Relaxed surfaces of MgIr2B2 (Fddd)

Miller indices refer to the conventional cell with roughly a = 5.2 Å, b = 9.4 Å, c = 11.4 Å. A slab's termination, or an adsorbate's site, needn't be the most stable one. Unless it was free, the lattice is the bulk crystal's, which may come from another functional.

A (111) slab (12 B, 12 Ir and 6 Mg atoms), relaxed in r2SCAN:
30
Lattice="5.3228 0 0 1.2899 6.0838 0 0 0 25.9496" pbc="T T F"
Mg 4.233 3.299 7.593
Ir 1.308 4.443 7.724
B 5.227 5.835 7.659
B 1.203 2.533 8.379
Ir 2.65 0.895 8.683
Ir 5.343 0.925 8.764
B 2.735 5.36 8.979
Ir 2.648 3.472 9.792
B 4.014 1.846 10.027
Mg 5.282 4.871 10.312
Mg 1.358 1.295 11.373
B 2.596 4.236 11.698
Ir 3.987 2.629 11.933
B 3.924 0.76 12.749
Ir 1.327 5.237 12.96
Ir 3.996 5.22 12.99
B 5.431 3.614 13.201
Ir 5.369 1.745 14.017
B 1.437 0.137 14.251
Mg 2.675 3.078 14.576
Mg 5.364 5.586 15.638
B 5.342 2.527 15.922
Ir 1.385 0.902 16.157
B 2.588 5.098 16.971
Ir 4.012 3.449 17.186
Ir 1.383 3.478 17.266
B 2.83 1.841 17.571
Ir 4.015 6.015 18.226
B 5.419 4.622 18.29
Mg 5.123 1.074 18.357

A (111) slab with OH added as an adsorbate (24 B, 1 H, 24 Ir, 12 Mg and 1 O atoms), relaxed in r2SCAN with the first 32 atoms held:
62
Lattice="-4.0329 6.0838 0 -6.6128 -6.0838 0 0 0 25.9496" pbc="T T F"
Mg -7.703 -2.785 6.343
Mg -6.413 3.299 6.343
B -6.709 -0.248 6.409
B -1.386 -0.248 6.409
Ir -5.304 -1.641 6.474
Ir -4.015 4.443 6.474
B -5.41 -3.551 7.129
B -4.12 2.533 7.129
Ir -7.996 0.895 7.433
Ir -2.673 0.895 7.433
Ir -6.592 -5.159 7.514
Ir -5.302 0.925 7.514
B -9.201 -0.724 7.729
B -3.878 -0.724 7.729
Ir -3.965 -2.612 8.542
Ir -2.675 3.472 8.542
B -6.632 1.846 8.777
B -1.309 1.846 8.777
Mg -6.654 -1.213 9.062
Mg -1.331 -1.213 9.062
Mg -5.255 -4.788 10.123
Mg -3.965 1.295 10.123
B -9.34 -1.848 10.448
B -4.017 -1.848 10.448
Ir -7.949 -3.455 10.683
Ir -6.659 2.629 10.683
B -6.721 0.76 11.499
B -1.398 0.76 11.499
Ir -7.94 -0.863 11.74
Ir -2.617 -0.863 11.74
Ir -5.286 -0.847 11.71
Ir -3.996 5.237 11.71
B -5.214 3.615 11.94
B -6.506 -2.472 11.955
Ir -6.57 -4.349 12.779
Ir -5.275 1.746 12.755
B -9.207 0.129 13.008
B -3.886 0.144 13.01
Mg -3.951 -3.001 13.3
Mg -2.673 3.088 13.319
Mg -6.525 -0.44 14.421
Mg -1.333 -0.447 14.369
B -5.318 2.571 14.636
B -6.634 -3.577 14.674
Ir -9.25 0.891 14.925
Ir -3.982 0.918 14.917
B -4.082 -0.953 15.755
B -9.362 -0.934 15.835
Ir -7.966 -2.602 15.922
Ir -6.654 3.504 15.888
Ir -5.25 -2.613 15.984
Ir -3.967 3.514 15.989
B -7.789 1.855 16.142
B -2.547 1.867 16.311
B -6.551 -1.488 16.94
Ir -7.836 0 17.024
Ir -2.623 -0.048 16.971
B -5.235 4.668 17.029
Mg -6.884 -4.939 17.084
Mg -5.419 1.449 17.293
O -6.705 0.883 18.645
H -6.523 0.2 19.294

A (111) slab with OH added as an adsorbate (24 B, 1 H, 24 Ir, 12 Mg and 1 O atoms), relaxed in r2SCAN with the first 32 atoms held:
62
Lattice="-4.0329 6.0838 0 -6.6128 -6.0838 0 0 0 25.9496" pbc="T T F"
Mg -7.703 -2.785 6.343
Mg -6.413 3.299 6.343
B -6.709 -0.248 6.409
B -1.386 -0.248 6.409
Ir -5.304 -1.641 6.474
Ir -4.015 4.443 6.474
B -5.41 -3.551 7.129
B -4.12 2.533 7.129
Ir -7.996 0.895 7.433
Ir -2.673 0.895 7.433
Ir -6.592 -5.159 7.514
Ir -5.302 0.925 7.514
B -9.201 -0.724 7.729
B -3.878 -0.724 7.729
Ir -3.965 -2.612 8.542
Ir -2.675 3.472 8.542
B -6.632 1.846 8.777
B -1.309 1.846 8.777
Mg -6.654 -1.213 9.062
Mg -1.331 -1.213 9.062
Mg -5.255 -4.788 10.123
Mg -3.965 1.295 10.123
B -9.34 -1.848 10.448
B -4.017 -1.848 10.448
Ir -7.949 -3.455 10.683
Ir -6.659 2.629 10.683
B -6.721 0.76 11.499
B -1.398 0.76 11.499
Ir -7.94 -0.863 11.74
Ir -2.617 -0.863 11.74
Ir -5.286 -0.847 11.71
Ir -3.996 5.237 11.71
B -6.506 -2.473 11.946
B -5.218 3.614 11.953
Ir -6.574 -4.344 12.765
Ir -5.274 1.751 12.794
B -9.225 0.121 13.004
B -3.877 0.143 12.994
Mg -4.036 -3.029 13.241
Mg -2.619 3.079 13.329
Mg -6.594 -0.493 14.37
Mg -1.267 -0.543 14.383
B -6.619 -3.551 14.66
B -5.253 2.528 14.697
Ir -9.294 0.877 14.911
Ir -3.868 0.893 14.906
B -3.95 -1.028 15.602
B -9.393 -0.992 15.794
Ir -6.632 3.413 15.936
Ir -7.935 -2.628 15.958
Ir -5.233 -2.585 15.959
Ir -3.949 3.446 16.099
B -7.843 1.831 16.289
B -2.522 1.851 16.385
Mg -6.841 -4.919 16.989
B -6.505 -1.442 17.018
Ir -7.923 -0.064 16.97
Ir -2.633 -0.093 16.993
Mg -5.479 0.972 17.104
B -5.339 4.341 17.305
O -1.518 -1.33 18.656
H -2.211 -1.828 19.107

A (111) slab with OH added as an adsorbate (24 B, 1 H, 24 Ir, 12 Mg and 1 O atoms), relaxed in r2SCAN with the first 32 atoms held:
62
Lattice="-4.0329 6.0838 0 -6.6128 -6.0838 0 0 0 25.9496" pbc="T T F"
Mg -7.703 -2.785 6.343
Mg -6.413 3.299 6.343
B -6.709 -0.248 6.409
B -1.386 -0.248 6.409
Ir -5.304 -1.641 6.474
Ir -4.015 4.443 6.474
B -5.41 -3.551 7.129
B -4.12 2.533 7.129
Ir -7.996 0.895 7.433
Ir -2.673 0.895 7.433
Ir -6.592 -5.159 7.514
Ir -5.302 0.925 7.514
B -9.201 -0.724 7.729
B -3.878 -0.724 7.729
Ir -3.965 -2.612 8.542
Ir -2.675 3.472 8.542
B -6.632 1.846 8.777
B -1.309 1.846 8.777
Mg -6.654 -1.213 9.062
Mg -1.331 -1.213 9.062
Mg -5.255 -4.788 10.123
Mg -3.965 1.295 10.123
B -9.34 -1.848 10.448
B -4.017 -1.848 10.448
Ir -7.949 -3.455 10.683
Ir -6.659 2.629 10.683
B -6.721 0.76 11.499
B -1.398 0.76 11.499
Ir -7.94 -0.863 11.74
Ir -2.617 -0.863 11.74
Ir -5.286 -0.847 11.71
Ir -3.996 5.237 11.71
B -5.217 3.612 11.947
B -6.507 -2.471 11.953
Ir -6.562 -4.335 12.795
Ir -5.287 1.741 12.764
B -9.2 0.141 12.999
B -3.902 0.123 13.001
Mg -2.744 3.051 13.245
Mg -3.914 -3.006 13.327
Mg -6.614 -0.557 14.378
Mg -1.253 -0.489 14.378
B -6.554 -3.565 14.701
B -5.334 2.535 14.659
Ir -9.198 0.885 14.915
Ir -3.976 0.874 14.906
B -9.284 -1.028 15.622
B -4.085 -0.991 15.793
Ir -7.929 -2.669 15.941
Ir -6.654 3.456 15.958
Ir -3.952 3.497 15.962
Ir -5.244 -2.646 16.096
B -2.52 1.825 16.269
B -7.855 1.851 16.401
Mg -5.568 1.174 16.95
Ir -7.96 -0.093 17.009
Ir -2.613 -0.066 16.969
B -5.223 4.647 17.016
Mg -6.777 -5.095 17.133
B -6.629 -1.772 17.318
O -6.85 -1.454 18.678
H -6.049 -1.188 19.146

A (111) slab with O2H added as an adsorbate (24 B, 1 H, 24 Ir, 12 Mg and 2 O atoms), relaxed in r2SCAN with the first 32 atoms held:
63
Lattice="-4.0329 6.0838 0 -6.6128 -6.0838 0 0 0 25.9496" pbc="T T F"
Mg -7.703 -2.785 6.343
Mg -6.413 3.299 6.343
B -6.709 -0.248 6.409
B -1.386 -0.248 6.409
Ir -5.304 -1.641 6.474
Ir -4.015 4.443 6.474
B -5.41 -3.551 7.129
B -4.12 2.533 7.129
Ir -7.996 0.895 7.433
Ir -2.673 0.895 7.433
Ir -6.592 -5.159 7.514
Ir -5.302 0.925 7.514
B -9.201 -0.724 7.729
B -3.878 -0.724 7.729
Ir -3.965 -2.612 8.542
Ir -2.675 3.472 8.542
B -6.632 1.846 8.777
B -1.309 1.846 8.777
Mg -6.654 -1.213 9.062
Mg -1.331 -1.213 9.062
Mg -5.255 -4.788 10.123
Mg -3.965 1.295 10.123
B -9.34 -1.848 10.448
B -4.017 -1.848 10.448
Ir -7.949 -3.455 10.683
Ir -6.659 2.629 10.683
B -6.721 0.76 11.499
B -1.398 0.76 11.499
Ir -7.94 -0.863 11.74
Ir -2.617 -0.863 11.74
Ir -5.286 -0.847 11.71
Ir -3.996 5.237 11.71
B -5.213 3.614 11.936
B -6.508 -2.471 11.959
Ir -6.574 -4.348 12.783
Ir -5.273 1.745 12.75
B -9.208 0.131 13.005
B -3.884 0.144 13.014
Mg -3.944 -3.004 13.298
Mg -2.675 3.087 13.316
Mg -6.51 -0.432 14.431
Mg -1.37 -0.432 14.353
B -5.318 2.571 14.628
B -6.635 -3.588 14.685
Ir -9.243 0.887 14.924
Ir -3.99 0.92 14.919
B -4.077 -0.956 15.753
Ir -7.958 -2.606 15.935
B -9.351 -0.925 15.862
Ir -6.645 3.507 15.879
Ir -5.241 -2.618 15.99
Ir -3.96 3.52 15.976
B -7.757 1.844 16.11
B -2.564 1.873 16.329
B -6.538 -1.487 16.927
Ir -7.819 0.02 17.025
Ir -2.625 -0.048 16.969
B -5.22 4.684 17.012
Mg -6.888 -4.945 17.083
Mg -5.294 1.51 17.43
O -6.606 0.568 18.648
H -7.36 2.413 18.733
O -6.527 2.034 19.063

A (111) slab with O2H added as an adsorbate (24 B, 1 H, 24 Ir, 12 Mg and 2 O atoms), relaxed in r2SCAN with the first 32 atoms held:
63
Lattice="-4.0329 6.0838 0 -6.6128 -6.0838 0 0 0 25.9496" pbc="T T F"
Mg -7.703 -2.785 6.343
Mg -6.413 3.299 6.343
B -6.709 -0.248 6.409
B -1.386 -0.248 6.409
Ir -5.304 -1.641 6.474
Ir -4.015 4.443 6.474
B -5.41 -3.551 7.129
B -4.12 2.533 7.129
Ir -7.996 0.895 7.433
Ir -2.673 0.895 7.433
Ir -6.592 -5.159 7.514
Ir -5.302 0.925 7.514
B -9.201 -0.724 7.729
B -3.878 -0.724 7.729
Ir -3.965 -2.612 8.542
Ir -2.675 3.472 8.542
B -6.632 1.846 8.777
B -1.309 1.846 8.777
Mg -6.654 -1.213 9.062
Mg -1.331 -1.213 9.062
Mg -5.255 -4.788 10.123
Mg -3.965 1.295 10.123
B -9.34 -1.848 10.448
B -4.017 -1.848 10.448
Ir -7.949 -3.455 10.683
Ir -6.659 2.629 10.683
B -6.721 0.76 11.499
B -1.398 0.76 11.499
Ir -7.94 -0.863 11.74
Ir -2.617 -0.863 11.74
Ir -5.286 -0.847 11.71
Ir -3.996 5.237 11.71
B -6.494 -2.473 11.928
B -5.224 3.615 11.967
Ir -6.54 -4.34 12.746
Ir -5.299 1.74 12.786
B -3.898 0.124 13.003
B -9.188 0.159 12.999
Mg -2.739 3.051 13.257
Mg -3.87 -2.978 13.39
Mg -6.682 -0.495 14.328
Mg -1.142 -0.422 14.496
B -6.518 -3.491 14.609
B -5.352 2.484 14.714
Ir -9.242 0.922 14.912
Ir -3.955 0.858 14.912
B -9.351 -0.994 15.648
Ir -7.923 -2.618 15.801
B -3.965 -1.011 15.818
Ir -5.235 -2.6 16.037
Ir -6.628 3.4 16.042
Ir -3.933 3.457 15.982
B -2.427 1.825 16.154
B -7.894 1.825 16.417
Ir -7.997 -0.155 17.015
Ir -2.491 -0.029 16.952
Mg -5.573 0.862 17.025
B -5.148 4.646 17.028
Mg -6.724 -4.727 17.428
B -6.707 -1.873 17.405
O -6.629 -2.808 18.5
H -8.492 -2.508 18.914
O -7.732 -2.662 19.508

A (111) slab with O2H added as an adsorbate (24 B, 1 H, 24 Ir, 12 Mg and 2 O atoms), relaxed in r2SCAN with the first 32 atoms held:
63
Lattice="-4.0329 6.0838 0 -6.6128 -6.0838 0 0 0 25.9496" pbc="T T F"
Mg -7.703 -2.785 6.343
Mg -6.413 3.299 6.343
B -6.709 -0.248 6.409
B -1.386 -0.248 6.409
Ir -5.304 -1.641 6.474
Ir -4.015 4.443 6.474
B -5.41 -3.551 7.129
B -4.12 2.533 7.129
Ir -7.996 0.895 7.433
Ir -2.673 0.895 7.433
Ir -6.592 -5.159 7.514
Ir -5.302 0.925 7.514
B -9.201 -0.724 7.729
B -3.878 -0.724 7.729
Ir -3.965 -2.612 8.542
Ir -2.675 3.472 8.542
B -6.632 1.846 8.777
B -1.309 1.846 8.777
Mg -6.654 -1.213 9.062
Mg -1.331 -1.213 9.062
Mg -5.255 -4.788 10.123
Mg -3.965 1.295 10.123
B -9.34 -1.848 10.448
B -4.017 -1.848 10.448
Ir -7.949 -3.455 10.683
Ir -6.659 2.629 10.683
B -6.721 0.76 11.499
B -1.398 0.76 11.499
Ir -7.94 -0.863 11.74
Ir -2.617 -0.863 11.74
Ir -5.286 -0.847 11.71
Ir -3.996 5.237 11.71
B -6.504 -2.472 11.95
B -5.216 3.614 11.944
Ir -6.563 -4.345 12.777
Ir -5.285 1.743 12.758
B -9.199 0.143 13.003
B -3.891 0.139 13.009
Mg -3.935 -2.992 13.32
Mg -2.698 3.074 13.292
Mg -6.546 -0.455 14.389
Mg -1.315 -0.45 14.389
B -6.618 -3.561 14.666
B -5.348 2.543 14.651
Ir -9.242 0.906 14.928
Ir -3.995 0.901 14.917
B -9.388 -0.948 15.747
B -4.081 -0.964 15.771
Ir -7.978 -2.6 15.889
Ir -6.675 3.469 15.923
Ir -5.274 -2.598 16.022
Ir -3.977 3.499 15.962
B -7.835 1.846 16.256
B -2.541 1.858 16.279
B -6.608 -1.474 16.964
Ir -2.599 -0.05 16.955
B -5.224 4.661 17.003
Mg -6.881 -4.923 17.099
Ir -7.965 -0.033 17.076
Mg -5.43 1.348 17.294
O -7.363 0.623 19.033
O -5.955 1.064 19.127
H -7.328 -0.149 19.614

A (111) slab (24 B, 24 Ir and 12 Mg atoms), relaxed in r2SCAN with the first 32 atoms held:
60
Lattice="-4.0329 6.0838 0 -6.6128 -6.0838 0 0 0 25.9496" pbc="T T F"
Mg -7.703 -2.785 6.343
Mg -6.413 3.299 6.343
B -6.709 -0.248 6.409
B -1.386 -0.248 6.409
Ir -5.304 -1.641 6.474
Ir -4.015 4.443 6.474
B -5.41 -3.551 7.129
B -4.12 2.533 7.129
Ir -7.996 0.895 7.433
Ir -2.673 0.895 7.433
Ir -6.592 -5.159 7.514
Ir -5.302 0.925 7.514
B -9.201 -0.724 7.729
B -3.878 -0.724 7.729
Ir -3.965 -2.612 8.542
Ir -2.675 3.472 8.542
B -6.632 1.846 8.777
B -1.309 1.846 8.777
Mg -6.654 -1.213 9.062
Mg -1.331 -1.213 9.062
Mg -5.255 -4.788 10.123
Mg -3.965 1.295 10.123
B -9.34 -1.848 10.448
B -4.017 -1.848 10.448
Ir -7.949 -3.455 10.683
Ir -6.659 2.629 10.683
B -6.721 0.76 11.499
B -1.398 0.76 11.499
Ir -7.94 -0.863 11.74
Ir -2.617 -0.863 11.74
Ir -5.286 -0.847 11.71
Ir -3.996 5.237 11.71
B -6.503 -2.471 11.949
B -5.213 3.613 11.949
Ir -6.568 -4.34 12.768
Ir -5.277 1.744 12.768
B -9.21 0.137 13.001
B -3.887 0.137 13.001
Mg -3.941 -3.009 13.325
Mg -2.652 3.075 13.324
Mg -6.578 -0.5 14.39
Mg -1.258 -0.501 14.387
B -6.595 -3.56 14.673
B -5.304 2.523 14.673
Ir -9.264 0.894 14.908
Ir -3.941 0.894 14.909
B -9.348 -0.994 15.721
B -4.026 -0.995 15.722
Ir -7.923 -2.642 15.939
Ir -6.633 3.442 15.937
Ir -5.23 -2.614 16.019
Ir -3.94 3.471 16.018
B -7.817 1.833 16.319
B -2.495 1.833 16.321
B -6.518 -1.473 17.047
Ir -7.92 -0.077 16.976
Ir -2.599 -0.077 16.977
B -5.229 4.613 17.046
Mg -6.813 -5.022 17.11
Mg -5.523 1.063 17.111
